Relaxed structures: Pm-3m TmTl(100) on I-42d CuInS2(110)

6 cells of TmTl(100) on 2 of CuInS2(110), with [010] along [1-10]; the film is strained by +4.9% and −0.2% in the plane and −4.2% along its normal. The learned potential PET-MAD placed the film on the substrate, for up to three pairs of terminations. DFT then relaxed up to 6 Å on each side of the interface, with the rest of the substrate held and the rest of the film rigid, and the same atoms of each slab alone.

The interface (24 Cu, 24 In, 48 S, 24 Tl and 24 Tm atoms), relaxed in r2SCAN+rVV10:
144
Lattice="4.4591 6.3681 0 -9.0945 6.3681 0 0 0 50.4" pbc="T T F"
S 1.046 3.769 6.958
S -1.272 10.137 6.958
S -1.075 0.843 7.082
S -3.393 7.211 7.082
In -5.427 5.997 7.69
In 1.35 5.997 7.69
Cu -0.854 2.984 7.758
Cu -3.172 9.352 7.758
Cu -4.719 3.312 8.94
Cu 2.058 3.312 8.94
S -2.435 3.916 9.027
S -4.753 10.284 9.027
In -9.027 6.399 9.107
In -2.251 6.399 9.107
S -6.765 7.344 9.247
S 0.012 7.344 9.247
S -5.639 4.064 10.933
S 1.138 4.064 10.933
In -1.183 3.179 11.042
Cu -5.688 6.367 11.042
Cu 1.089 6.367 11.042
In -3.501 9.547 11.042
S -3.504 7.072 11.167
S 3.273 7.072 11.167
S -6.908 7.072 12.879
S -0.131 7.072 12.879
Cu 0 0 12.992
In -4.547 3.184 12.992
In 2.229 3.184 12.992
Cu -2.318 6.368 12.992
S -2.231 4.072 13.104
S -4.549 10.441 13.104
S -1.072 0.888 14.822
S -3.39 7.256 14.822
Cu -1.159 3.184 14.935
In -5.706 6.368 14.935
In 1.071 6.368 14.935
Cu -3.477 9.552 14.935
S 1.028 3.888 15.048
S -1.29 10.256 15.048
S -2.36 3.888 16.766
S -4.678 10.256 16.766
In 0 0 16.879
Cu -4.547 3.184 16.879
Cu 2.23 3.184 16.879
In -2.318 6.368 16.879
S -6.778 7.256 16.991
S -0.001 7.257 16.991
S -5.619 4.072 18.709
S 1.157 4.073 18.709
In -1.159 3.184 18.822
Cu -5.706 6.368 18.822
Cu 1.071 6.368 18.822
In -3.477 9.552 18.822
S -3.519 7.072 18.935
S 3.257 7.072 18.935
S -6.908 7.072 20.653
S -0.131 7.072 20.653
Cu 0 0 20.766
In -4.547 3.184 20.766
In 2.23 3.184 20.766
Cu -2.318 6.368 20.766
S -2.231 4.072 20.878
S -4.549 10.441 20.878
S -1.072 0.888 22.596
S -3.39 7.256 22.596
Cu -1.159 3.184 22.709
In -5.706 6.368 22.709
In 1.071 6.368 22.709
Cu -3.477 9.552 22.709
S 1.028 3.888 22.822
S -1.29 10.256 22.822
S -2.399 3.93 24.505
S -4.648 10.267 24.533
Cu -6.801 9.545 24.612
In -0.014 0.018 24.717
Cu -4.555 3.199 24.659
In -2.304 6.409 24.662
S -6.769 7.278 24.747
S 0.014 7.295 24.787
S 1.136 4.193 26.278
In -1.116 3.224 26.479
S -5.549 4.091 26.533
Cu -5.669 6.35 26.565
In -3.362 9.582 26.563
Cu 1.076 6.459 26.703
S -3.44 7.08 26.805
S 3.293 7.155 26.83
Cu -1.773 6.27 28.112
S -6.917 7.362 28.229
S -4.791 10.742 28.319
In 1.871 3.53 28.602
S 0.17 7.253 28.639
S -1.888 4.056 28.728
Cu 0.097 0.289 29.107
In -5.684 4.392 29.136
Tm 1.9 6.185 30.308
Tm -0.356 2.877 30.605
Tm -6.308 7.082 30.638
Tm -3.175 5.018 30.727
Tm -1.06 8.121 30.673
Tm -3.989 10.317 30.686
Tl -2.907 2.309 32.339
Tl 0.079 0.24 32.356
Tl 2.362 3.435 32.395
Tl -0.534 5.499 32.402
Tl -3.701 7.659 32.421
Tl -5.852 4.441 32.609
Tm -0.264 2.849 34.22
Tm -3.218 4.99 34.238
Tm 2.01 6.076 34.195
Tm -6.329 7.131 34.216
Tm -1.042 8.14 34.245
Tm -4.087 10.322 34.237
Tl -2.868 2.34 35.977
Tl -5.9 4.462 35.977
Tl -0.639 5.524 35.977
Tl -8.931 6.585 35.977
Tl -3.67 7.646 35.977
Tl -6.702 9.769 35.977
Tm -0.238 2.87 37.752
Tm -3.269 4.993 37.752
Tm 1.992 6.054 37.752
Tm -6.301 7.116 37.752
Tm -1.04 8.177 37.752
Tm -4.071 10.3 37.752
Tl -2.866 2.341 39.64
Tl -5.897 4.464 39.64
Tl -0.636 5.525 39.64
Tl -8.928 6.587 39.64
Tl -3.668 7.648 39.64
Tl -6.699 9.771 39.64
Tm -0.239 2.868 41.451
Tm -3.27 4.991 41.451
Tm 1.991 6.052 41.451
Tm -6.302 7.114 41.451
Tm -1.041 8.175 41.451
Tm -4.072 10.298 41.451
Tl -2.866 2.334 43.134
Tl -5.898 4.456 43.134
Tl -0.637 5.518 43.134
Tl -8.929 6.579 43.134
Tl -3.668 7.641 43.134
Tl -6.699 9.763 43.134

The strained slab of Pm-3m TmTl(100) alone (24 Tl and 24 Tm atoms), relaxed in r2SCAN+rVV10:
48
Lattice="4.4591 6.3681 0 -9.0945 6.3681 0 0 0 25.92" pbc="T T F"
Tm -0.216 2.965 6.906
Tm -3.253 5.088 6.905
Tm 2.016 6.15 6.905
Tm -6.277 7.215 6.905
Tm -1.018 8.274 6.905
Tm -4.042 10.402 6.905
Tl 0.187 0.315 8.49
Tl -2.846 2.436 8.487
Tl 2.417 3.498 8.484
Tl -5.877 4.56 8.492
Tl -0.617 5.62 8.482
Tl -3.647 7.744 8.486
Tm -0.213 2.969 10.354
Tm -3.243 5.092 10.354
Tm 2.013 6.153 10.354
Tm -6.277 7.212 10.354
Tm -1.017 8.276 10.354
Tm -4.051 10.396 10.355
Tl 0.187 0.316 12.119
Tl -2.845 2.438 12.119
Tl 2.416 3.5 12.119
Tl -5.876 4.561 12.119
Tl -0.615 5.622 12.119
Tl -3.647 7.745 12.119
Tm -0.214 2.969 13.894
Tm -3.246 5.092 13.894
Tm 2.015 6.153 13.894
Tm -6.277 7.214 13.894
Tm -1.016 8.276 13.894
Tm -4.048 10.398 13.894
Tl 0.189 0.317 15.782
Tl -2.842 2.44 15.782
Tl 2.419 3.501 15.782
Tl -5.874 4.562 15.782
Tl -0.613 5.624 15.782
Tl -3.644 7.747 15.782
Tm -0.215 2.967 17.593
Tm -3.247 5.09 17.593
Tm 2.014 6.151 17.593
Tm -6.278 7.212 17.593
Tm -1.017 8.274 17.593
Tm -4.049 10.396 17.593
Tl 0.189 0.31 19.276
Tl -2.843 2.432 19.276
Tl 2.418 3.494 19.276
Tl -5.874 4.555 19.276
Tl -0.613 5.616 19.276
Tl -3.645 7.739 19.276
